Relaxed structures from a DFT study of these cases:
- the reaction AcOH → OAc* + H* (by O-H scission; AcOH = acetic acid) on amorphous Ta2O5 with 4.7 OH per nm²
- the reaction OH* + AcOH → OAc* + H2O (AcOH = acetic acid) on amorphous Ta2O5 with 4.7 OH per nm²
- acetic acid adsorbed on amorphous Ta2O5 with 4.7 OH per nm²

They can include metastable forms and reference structures, such as a clean host or a free molecule. Learned potentials proposed many of the starting structures, and made any amorphous part.

A slab (H12O66Ta24), relaxed in r2SCAN+rVV10 with the first 49 atoms held:
102
Lattice="11.1278 0 0 -0.443 11.4116 0 0 0 30" pbc="T T F"
H 3.725 9.519 6
H 2.883 7.387 6.176
O 2.842 9.295 6.318
O 2.925 6.495 6.567
H 0.595 9.244 6.573
H 1.855 0.684 7.546
O 0.745 9.534 7.479
H 6.773 5.905 7.679
O 9.882 7.999 7.74
O 7.698 6.181 7.752
O 4.599 10.292 7.785
O 2.536 0.328 8.125
O 4.841 5.154 8.054
Ta 2.68 9.712 8.248
Ta 3.183 6.081 8.387
O 7.596 0.341 8.47
O 9.711 10.951 8.577
H 5.228 4.593 8.747
O 1.61 5.16 8.701
O 10.525 2.332 8.774
O 10.202 5.142 8.752
Ta 9.133 6.652 8.841
O 3.209 7.957 8.753
Ta 5.841 0.005 9.033
O 1.934 2.641 8.963
Ta 10.502 9.309 9.037
O 4.866 1.625 9.154
Ta 9.225 1.087 9.329
Ta 0.372 3.85 9.55
O 7.918 2.576 9.663
O 1.227 9.526 9.707
Ta 3.028 1.444 9.814
O 8.508 8.423 9.819
O 3.427 10.754 9.916
O -0.254 7.551 10.128
O 3.652 5.793 10.381
O 8.093 5.995 10.474
O 5.947 4.169 10.618
O 5.814 10.594 10.649
Ta 7.891 4.029 10.813
O 9.861 3.814 10.904
O 9.649 0.663 11.04
O 5.705 8.032 10.97
O 10.436 9.963 11.014
O 1.763 1.004 11.234
O 3.557 2.826 11.165
O 1.224 3.877 11.187
Ta 7.495 7.897 11.373
O 2.809 8.551 11.392
Ta 4.314 4.606 11.555
Ta 0.809 8.418 11.571
Ta 4.362 9.522 11.551
Ta -0.216 11.394 12.228
O 1.321 6.833 12.543
O 7.66 9.398 12.493
O 3.797 11.186 12.503
O -0.044 2.021 12.581
O 8 3.513 12.584
Ta 1.948 2.722 12.722
O 10.221 8.063 12.723
O 1.011 9.981 12.711
O 2.903 4.63 12.948
O 5.381 5.485 12.891
Ta 10.02 3.586 12.977
O 9.946 5.419 13.014
O 7.691 6.827 13.023
O 4.824 8.95 13.28
O 3.589 2.304 13.655
O 9.706 11.004 13.662
O 1.658 0.873 13.77
O 0.769 3.928 13.834
Ta 3.52 0.396 14.068
Ta 1.714 5.792 14.13
Ta 9.626 7.029 14.111
O 7.372 0.252 14.177
Ta 8.129 10.186 14.19
Ta 6.501 5.883 14.333
O 2.94 7.251 14.611
O 9.366 3.137 14.758
O 0.105 6.583 14.976
O 8.707 8.513 15.003
O 2.996 10.086 14.985
Ta 4.153 8.574 15.058
O 8.336 5.678 15.19
O 6.337 4.215 15.258
O 5.59 7.092 15.315
O 4.943 0.811 15.366
O 6.103 9.643 15.407
O 2.376 5.007 15.754
Ta 8.07 3.759 15.939
Ta 6.657 0.412 15.992
H 6.441 9.118 16.144
O 8.208 10.968 16.148
H 3.04 5.32 16.37
O 7.37 2.089 16.526
H 8.5 10.442 16.897
O 4.153 8.672 17.037
H 3.352 9.017 17.442
O 8.707 4.331 17.619
H 5.28 10.192 17.744
O 5.761 11.032 17.66
H 9.207 5.131 17.798

A slab (C2H16O68Ta24), relaxed in r2SCAN+rVV10 with the first 49 atoms held:
110
Lattice="11.1278 0 0 -0.443 11.4116 0 0 0 30" pbc="T T F"
H 3.724 9.519 6
H 2.882 7.387 6.176
O 2.842 9.295 6.318
O 2.924 6.495 6.567
H 0.595 9.244 6.573
H 1.854 0.684 7.546
O 0.745 9.534 7.479
H 6.773 5.905 7.679
O 9.882 7.999 7.74
O 7.698 6.181 7.752
O 4.599 10.291 7.785
O 2.536 0.328 8.125
O 4.84 5.154 8.054
Ta 2.679 9.712 8.248
Ta 3.183 6.081 8.387
O 7.596 0.341 8.471
O 9.711 10.951 8.577
H 5.228 4.593 8.747
O 1.61 5.16 8.701
O 10.525 2.332 8.774
O 10.202 5.142 8.752
Ta 9.133 6.652 8.841
O 3.209 7.957 8.753
Ta 5.841 0.005 9.033
O 1.934 2.64 8.963
Ta 10.502 9.309 9.037
O 4.866 1.625 9.154
Ta 9.224 1.087 9.33
Ta 0.371 3.85 9.551
O 7.918 2.576 9.663
O 1.227 9.525 9.707
Ta 3.028 1.444 9.814
O 8.508 8.423 9.819
O 3.427 10.754 9.916
O -0.254 7.551 10.129
O 3.652 5.793 10.381
O 8.093 5.995 10.474
O 5.946 4.169 10.618
O 5.814 10.594 10.649
Ta 7.89 4.029 10.814
O 9.86 3.814 10.904
O 9.649 0.663 11.041
O 5.704 8.032 10.97
O 10.435 9.963 11.014
O 1.763 1.004 11.234
O 3.557 2.826 11.165
O 1.224 3.877 11.188
Ta 7.494 7.897 11.373
O 2.809 8.551 11.393
Ta 4.32 4.606 11.553
Ta 0.801 8.421 11.571
Ta 4.363 9.516 11.553
Ta -0.213 11.395 12.228
O 7.654 9.4 12.494
O 3.812 11.172 12.523
O -0.039 2.017 12.594
O 7.984 3.504 12.57
O 1.323 6.837 12.553
Ta 1.947 2.72 12.726
O 10.217 8.053 12.715
O 1.009 9.979 12.712
O 5.378 5.503 12.88
Ta 9.995 3.571 12.994
O 2.909 4.623 12.967
O 9.933 5.405 13.043
O 7.695 6.825 13.02
O 4.824 8.915 13.28
O 3.6 2.298 13.653
O 9.711 11.005 13.662
O 1.678 0.865 13.778
O 0.767 3.922 13.846
Ta 3.543 0.399 14.085
Ta 1.721 5.791 14.124
Ta 9.628 7.031 14.123
O 7.392 0.276 14.193
Ta 8.132 10.191 14.187
Ta 6.531 5.858 14.316
O 9.291 3.129 14.725
O 2.97 7.197 14.655
O 0.111 6.597 14.974
O 8.713 8.528 15.001
O 3.043 10.069 14.998
O 6.445 4.123 15.118
Ta 4.186 8.548 15.064
O 8.342 5.72 15.217
O 5.617 7.05 15.329
O 4.971 0.826 15.383
O 6.116 9.645 15.397
O 2.216 4.972 15.82
Ta 6.696 0.444 16.005
Ta 8.092 3.803 16.027
H 6.474 9.129 16.131
O 8.221 10.965 16.152
H 10.813 4.261 16.483
H 2.799 5.354 16.48
O 7.438 2.103 16.59
H 8.51 10.425 16.893
O 9.996 4.197 17.001
O 4.206 8.646 17.051
H 3.409 9.004 17.453
H 9.895 5.004 17.619
O 7.559 4.741 17.722
H 5.311 10.193 17.72
O 5.794 11.035 17.66
H 6.253 7.025 18.076
C 7.982 5.826 18.333
O 9.176 6.106 18.426
C 6.898 6.687 18.892
H 7.316 7.537 19.424
H 6.269 6.094 19.557
